Relaxed surfaces of BiTiNbO6 (Pna21)

Miller indices refer to the conventional cell with roughly a = 11.0 Å, b = 5.3 Å, c = 7.5 Å. A slab's termination, or an adsorbate's site, needn't be the most stable one. Unless it was free, the lattice is the bulk crystal's, which may come from another functional.

A (210) slab (8 Bi, 8 Nb, 48 O and 8 Ti atoms), relaxed in r2SCAN:
72
Lattice="7.5136 0 0 0 15.3723 0 0 0 22.0435" pbc="T T F"
O 5.652 7.43 7.236
O 7.201 5.108 7.533
O 4.094 5.153 7.486
O 1.873 3.596 7.726
O 1.875 6.857 7.67
Ti 3.914 6.921 7.844
Bi 5.668 10.28 7.827
Nb 7.476 6.899 7.853
O 3.573 8.936 8.265
O 0.172 8.981 8.321
O 3.49 1.552 8.44
Ti 0.121 3.421 8.416
Nb 3.63 3.482 8.385
O 7.032 11.838 8.444
O 0.327 1.575 8.537
O 5.66 3.066 8.541
O 4.302 11.831 8.506
Bi 1.92 0.009 9.011
Bi 5.688 0.93 9.377
O 7.225 6.818 9.732
O 4.129 6.854 9.687
O 5.64 9.424 9.836
O 1.91 12.805 9.759
O 4.06 14.448 9.916
O 7.239 14.457 9.876
Nb 0.043 12.578 10.039
Ti 3.848 12.561 10.031
O 0.474 4.029 10.117
O 3.293 4.032 10.119
Nb 3.628 9.038 10.133
Ti 0.097 9.054 10.144
O 1.868 8.304 10.474
Bi 1.817 5.876 10.673
O 0.528 10.682 10.844
O 3.229 10.726 10.822
O 5.649 12.155 10.902
O 1.892 0.099 11.142
O 6.986 1.528 11.222
O 4.285 1.572 11.199
Bi 5.574 6.378 11.371
O 5.625 3.949 11.57
Ti 3.854 3.2 11.9
Nb 7.385 3.216 11.911
O 4.231 8.225 11.927
O 7.05 8.221 11.925
Nb 3.799 15.048 12.005
Ti 0.091 15.065 12.012
O 0.303 13.178 12.127
O 1.883 2.829 12.208
O 3.482 13.168 12.167
O 3.469 5.435 12.312
O 5.667 14.821 12.285
O 0.373 5.399 12.356
Bi 1.931 11.323 12.667
Bi 5.677 12.245 13.032
O 0.546 0.422 13.538
O 1.903 9.188 13.503
O 4.083 10.679 13.507
O 3.275 0.415 13.599
Ti 3.878 8.833 13.628
O 7.247 10.701 13.603
O 3.929 3.272 13.723
Nb 7.387 8.772 13.659
O 7.33 3.317 13.778
Bi 1.911 1.973 14.217
Ti 0.157 5.333 14.199
Nb 3.719 5.355 14.191
O 5.63 8.658 14.317
O 5.631 5.396 14.374
O 3.444 7.145 14.511
O 0.337 7.1 14.557
O 1.896 4.824 14.807

A (210) slab with H added as an adsorbate (8 Bi, 1 H, 8 Nb, 48 O and 8 Ti atoms, net moment 1 μB), relaxed in r2SCAN with the first 36 atoms held:
73
Lattice="7.5136 0 0 0 15.3723 0 0 0 22.0435" pbc="T T F"
O 5.652 7.43 5.986
O 4.094 5.153 6.236
O 7.201 5.108 6.283
O 1.875 6.857 6.42
O 1.873 3.596 6.476
Ti 3.914 6.921 6.594
Nb 7.476 6.899 6.603
Bi 5.668 10.28 6.577
O 3.573 8.936 7.015
Nb 3.63 3.482 7.135
O 0.172 8.981 7.071
O 3.49 1.552 7.19
Ti 0.121 3.421 7.166
O 7.032 11.838 7.194
O 0.327 1.575 7.287
O 5.66 3.066 7.291
O 4.302 11.831 7.256
Bi 1.92 0.009 7.761
Bi 5.688 0.93 8.127
O 4.129 6.854 8.437
O 7.225 6.818 8.482
O 1.91 12.805 8.509
O 5.64 9.424 8.586
O 7.239 14.457 8.626
O 4.06 14.448 8.666
Nb 0.043 12.578 8.789
Ti 3.848 12.561 8.781
O 0.474 4.029 8.867
O 3.293 4.032 8.869
Nb 3.628 9.038 8.883
Ti 0.097 9.054 8.894
O 1.868 8.304 9.224
Bi 1.817 5.876 9.423
O 0.528 10.682 9.594
O 3.229 10.726 9.572
O 5.649 12.155 9.652
O 1.878 0.102 9.903
O 4.281 1.565 9.937
O 6.999 1.542 9.964
Bi 5.584 6.363 10.125
O 5.617 3.961 10.324
Ti 3.883 3.201 10.622
Nb 7.407 3.233 10.664
O 4.233 8.235 10.682
O 7.064 8.22 10.683
Ti 0.073 15.029 10.655
Nb 3.785 15.055 10.774
O 0.308 13.2 10.853
O 3.485 13.177 10.923
O 1.904 2.852 10.979
O 0.352 5.392 11.099
O 3.453 5.455 11.053
O 5.662 14.856 11.073
Bi 1.929 11.304 11.419
Bi 5.657 12.21 11.794
O 3.209 0.446 12.346
O 1.906 9.205 12.25
O 4.076 10.696 12.261
O 0.412 0.492 12.41
Ti 3.901 8.831 12.384
Nb 7.407 8.757 12.417
O 7.248 10.708 12.353
O 3.957 3.269 12.49
O 7.356 3.319 12.558
H 7.078 0.788 12.768
Ti 0.135 5.327 12.949
Nb 3.712 5.395 12.926
Bi 2.039 2.162 13.013
O 5.635 5.442 13.056
O 5.631 8.676 13.072
O 0.352 7.116 13.323
O 3.429 7.176 13.283
O 1.941 4.793 13.566

A (210) slab with H added as an adsorbate (8 Bi, 1 H, 8 Nb, 48 O and 8 Ti atoms, net moment 1 μB), relaxed in HSE06+D4 with the first 36 atoms held:
73
Lattice="7.5136 0 0 0 15.3723 0 0 0 22.0435" pbc="T T F"
O 5.652 7.43 5.986
O 4.094 5.153 6.236
O 7.201 5.108 6.283
O 1.875 6.857 6.42
O 1.873 3.596 6.476
Ti 3.914 6.921 6.594
Nb 7.476 6.899 6.603
Bi 5.668 10.28 6.577
O 3.573 8.936 7.015
Nb 3.63 3.482 7.135
O 0.172 8.981 7.071
O 3.49 1.552 7.19
Ti 0.121 3.421 7.166
O 7.032 11.838 7.194
O 0.327 1.575 7.287
O 5.66 3.066 7.291
O 4.302 11.831 7.256
Bi 1.92 0.009 7.761
Bi 5.688 0.93 8.127
O 4.129 6.854 8.437
O 7.225 6.818 8.482
O 1.91 12.805 8.509
O 5.64 9.424 8.586
O 7.239 14.457 8.626
O 4.06 14.448 8.666
Nb 0.043 12.578 8.789
Ti 3.848 12.561 8.781
O 0.474 4.029 8.867
O 3.293 4.032 8.869
Nb 3.628 9.038 8.883
Ti 0.097 9.054 8.894
O 1.868 8.304 9.224
Bi 1.817 5.876 9.423
O 0.528 10.682 9.594
O 3.229 10.726 9.572
O 5.649 12.155 9.652
O 1.921 0.138 9.853
O 4.294 1.581 9.955
O 6.983 1.562 9.981
Bi 5.568 6.404 10.099
O 5.625 3.96 10.3
Ti 3.875 3.199 10.6
Nb 7.383 3.24 10.633
O 4.232 8.241 10.649
O 7.046 8.242 10.649
Ti 0.081 15.038 10.645
O 0.261 13.136 10.841
Nb 3.769 15.036 10.752
O 1.881 2.867 10.941
O 3.468 13.164 10.893
O 3.474 5.477 11.028
O 0.385 5.418 11.073
O 5.582 14.827 11.127
Bi 1.922 11.303 11.388
Bi 5.688 12.282 11.741
O 1.897 9.182 12.206
O 4.07 10.667 12.241
O 3.149 0.44 12.305
Ti 3.871 8.861 12.34
O 7.248 10.695 12.339
O 0.385 0.552 12.445
O 3.932 3.292 12.429
Nb 7.372 8.793 12.374
O 7.326 3.361 12.493
H 7.046 0.853 12.774
Bi 1.99 2.105 12.945
Ti 0.18 5.362 12.898
Nb 3.736 5.404 12.885
O 5.616 5.429 13.042
O 5.628 8.66 13.008
O 3.449 7.163 13.23
O 0.322 7.11 13.258
O 1.9 4.852 13.487

A (210) slab with H added as an adsorbate (8 Bi, 1 H, 8 Nb, 48 O and 8 Ti atoms, net moment 1 μB), relaxed in HSE06+D4 with the first 36 atoms held:
73
Lattice="7.5136 0 0 0 15.3723 0 0 0 22.0435" pbc="T T F"
O 5.652 7.43 5.986
O 4.094 5.153 6.236
O 7.201 5.108 6.283
O 1.875 6.857 6.42
O 1.873 3.596 6.476
Ti 3.914 6.921 6.594
Nb 7.476 6.899 6.603
Bi 5.668 10.28 6.577
O 3.573 8.936 7.015
Nb 3.63 3.482 7.135
O 0.172 8.981 7.071
O 3.49 1.552 7.19
Ti 0.121 3.421 7.166
O 7.032 11.838 7.194
O 0.327 1.575 7.287
O 5.66 3.066 7.291
O 4.302 11.831 7.256
Bi 1.92 0.009 7.761
Bi 5.688 0.93 8.127
O 4.129 6.854 8.437
O 7.225 6.818 8.482
O 1.91 12.805 8.509
O 5.64 9.424 8.586
O 7.239 14.457 8.626
O 4.06 14.448 8.666
Nb 0.043 12.578 8.789
Ti 3.848 12.561 8.781
O 0.474 4.029 8.867
O 3.293 4.032 8.869
Nb 3.628 9.038 8.883
Ti 0.097 9.054 8.894
O 1.868 8.304 9.224
Bi 1.817 5.876 9.423
O 0.528 10.682 9.594
O 3.229 10.726 9.572
O 5.649 12.155 9.652
O 1.866 0.093 9.885
O 4.277 1.572 9.906
O 7.011 1.563 9.947
Bi 5.625 6.361 10.117
O 5.623 3.932 10.306
Ti 3.878 3.201 10.578
Nb 7.398 3.265 10.648
O 4.24 8.237 10.648
Ti 0.038 15.028 10.627
O 7.059 8.204 10.652
Nb 3.786 15.056 10.728
O 0.302 13.246 10.821
O 1.914 2.848 10.928
O 3.502 13.21 10.894
O 0.357 5.357 11.025
O 3.457 5.443 11.007
O 5.69 14.892 10.991
Bi 1.916 11.283 11.4
Bi 5.647 12.143 11.789
O 1.893 9.23 12.17
O 4.054 10.699 12.227
O 0.417 0.449 12.346
O 3.226 0.438 12.28
Ti 3.898 8.822 12.332
O 7.25 10.721 12.334
O 3.966 3.26 12.417
Nb 7.404 8.743 12.386
O 7.395 3.268 12.506
H 7.096 0.774 12.704
Bi 2.061 2.197 12.945
Nb 3.725 5.412 12.863
Ti 0.199 5.327 12.999
O 5.581 5.466 12.979
O 5.609 8.709 12.985
O 3.401 7.192 13.19
O 0.334 7.218 13.329
O 2.015 4.739 13.553

A (210) slab (8 Bi, 8 Nb, 48 O and 8 Ti atoms), relaxed in HSE06+D4 with the first 36 atoms held:
72
Lattice="7.5136 0 0 0 15.3723 0 0 0 22.0435" pbc="T T F"
O 5.652 7.43 5.986
O 4.094 5.153 6.236
O 7.201 5.108 6.283
O 1.875 6.857 6.42
O 1.873 3.596 6.476
Ti 3.914 6.921 6.594
Nb 7.476 6.899 6.603
Bi 5.668 10.28 6.577
O 3.573 8.936 7.015
Nb 3.63 3.482 7.135
O 0.172 8.981 7.071
O 3.49 1.552 7.19
Ti 0.121 3.421 7.166
O 7.032 11.838 7.194
O 0.327 1.575 7.287
O 5.66 3.066 7.291
O 4.302 11.831 7.256
Bi 1.92 0.009 7.761
Bi 5.688 0.93 8.127
O 4.129 6.854 8.437
O 7.225 6.818 8.482
O 1.91 12.805 8.509
O 5.64 9.424 8.586
O 7.239 14.457 8.626
O 4.06 14.448 8.666
Nb 0.043 12.578 8.789
Ti 3.848 12.561 8.781
O 0.474 4.029 8.867
O 3.293 4.032 8.869
Nb 3.628 9.038 8.883
Ti 0.097 9.054 8.894
O 1.868 8.304 9.224
Bi 1.817 5.876 9.423
O 0.528 10.682 9.594
O 3.229 10.726 9.572
O 5.649 12.155 9.652
O 1.893 0.087 9.873
O 4.282 1.573 9.933
O 6.99 1.534 9.961
Bi 5.565 6.377 10.092
O 5.628 3.943 10.293
Ti 3.857 3.194 10.612
Nb 7.38 3.219 10.627
O 4.23 8.23 10.647
O 7.049 8.23 10.648
Nb 3.815 15.037 10.724
Ti 0.091 15.059 10.729
O 0.29 13.182 10.847
O 1.879 2.825 10.917
O 3.497 13.173 10.892
O 3.482 5.453 11.022
O 5.664 14.83 11
O 0.393 5.397 11.072
Bi 1.922 11.302 11.389
Bi 5.673 12.222 11.756
O 0.544 0.411 12.243
O 1.899 9.191 12.21
O 4.078 10.664 12.226
O 3.279 0.413 12.301
Ti 3.871 8.834 12.338
O 7.247 10.689 12.319
O 3.913 3.293 12.419
Nb 7.375 8.769 12.371
O 7.334 3.343 12.48
Bi 1.914 1.951 12.892
Ti 0.194 5.331 12.899
Nb 3.74 5.366 12.885
O 5.628 8.665 13.004
O 5.612 5.403 13.058
O 0.315 7.099 13.245
O 3.455 7.147 13.2
O 1.892 4.856 13.496
